Relaxed surfaces of MoFeP (Pnma)

Miller indices refer to the conventional cell with roughly a = 5.9 Å, b = 3.6 Å, c = 6.7 Å. A slab's termination, or an adsorbate's site, needn't be the most stable one. Unless it was free, the lattice is the bulk crystal's, which may come from another functional.

A (210) slab (16 Fe, 16 Mo and 16 P atoms), relaxed in RPBE:
48
Lattice="6.7571 0 0 0 9.4665 0 0 0 22.8457" pbc="T T F"
P 0.857 0.31 7.243
P 2.522 5.042 7.243
Mo 2.1 2.527 7.731
Mo 1.278 7.259 7.731
Fe 0.344 4.537 7.892
Fe 3.034 9.27 7.892
Fe 6.339 2.111 8.02
Fe 3.797 6.844 8.021
P 4.216 1.619 8.507
Mo 4.549 4.141 8.451
P 5.92 6.352 8.507
Mo 5.587 8.874 8.45
P 0.802 3.153 9.695
P 2.576 7.886 9.694
Mo 1.192 0.578 9.779
Mo 2.187 5.311 9.779
Fe 2.957 2.654 10.202
Fe 0.422 7.387 10.202
Fe 3.819 0.197 10.335
Fe 6.316 4.93 10.335
Mo 5.584 2.217 10.67
Mo 4.551 6.95 10.67
P 4.185 4.441 10.933
P 5.951 9.174 10.932
P 2.572 1.315 11.913
P 0.806 6.049 11.913
Mo 1.173 3.54 12.175
Mo 2.206 8.273 12.175
Fe 0.441 0.827 12.51
Fe 2.938 5.56 12.511
Fe 3.8 3.103 12.644
Fe 6.335 7.836 12.644
Mo 4.57 0.446 13.067
Mo 5.565 5.179 13.067
P 5.955 2.604 13.151
P 4.181 7.337 13.151
P 2.541 4.138 14.339
P 0.837 8.871 14.339
Mo 2.208 1.616 14.395
Mo 1.17 6.349 14.396
Fe 0.418 3.645 14.826
Fe 2.96 8.379 14.825
Fe 6.413 1.22 14.954
Fe 3.723 5.953 14.954
Mo 4.657 3.23 15.114
Mo 5.479 7.964 15.115
P 4.235 0.714 15.603
P 5.9 5.447 15.602

A (210) slab with N added as an adsorbate (16 Fe, 16 Mo, 1 N and 16 P atoms, net moment 2.5 μB), relaxed in RPBE with the first 28 atoms held:
49
Lattice="6.7571 0 0 0 9.4665 0 0 0 22.8457" pbc="T T F"
P 0.857 0.31 5.993
P 2.522 5.042 5.993
Mo 2.1 2.527 6.481
Mo 1.278 7.259 6.481
Fe 0.344 4.537 6.642
Fe 3.034 9.27 6.642
Fe 6.339 2.111 6.77
Fe 3.797 6.844 6.771
Mo 4.549 4.141 7.201
Mo 5.587 8.874 7.2
P 4.216 1.619 7.257
P 5.92 6.352 7.257
P 0.802 3.153 8.445
P 2.576 7.886 8.444
Mo 1.192 0.578 8.529
Mo 2.187 5.311 8.529
Fe 2.957 2.654 8.952
Fe 0.422 7.387 8.952
Fe 3.819 0.197 9.085
Fe 6.316 4.93 9.085
Mo 5.584 2.217 9.42
Mo 4.551 6.95 9.42
P 4.185 4.441 9.683
P 5.951 9.174 9.682
P 2.572 1.315 10.663
P 0.806 6.049 10.663
Mo 1.173 3.54 10.925
Mo 2.206 8.273 10.925
Fe 0.442 0.836 11.239
Fe 2.924 5.568 11.265
Fe 3.807 3.104 11.39
Fe 6.344 7.833 11.41
Mo 4.577 0.432 11.807
Mo 5.573 5.186 11.813
P 5.944 2.61 11.899
P 4.181 7.328 11.938
P 0.832 8.971 13.043
Mo 2.215 1.655 13.148
P 2.568 4.156 13.056
Mo 1.206 6.425 13.268
Fe 0.433 3.685 13.533
Fe 6.402 1.286 13.69
Fe 3.696 5.984 13.72
Fe 2.95 8.42 13.664
Mo 4.687 3.316 13.875
Mo 5.513 8.1 13.86
P 4.235 0.792 14.336
P 5.893 5.502 14.335
N 2.495 6.953 14.668
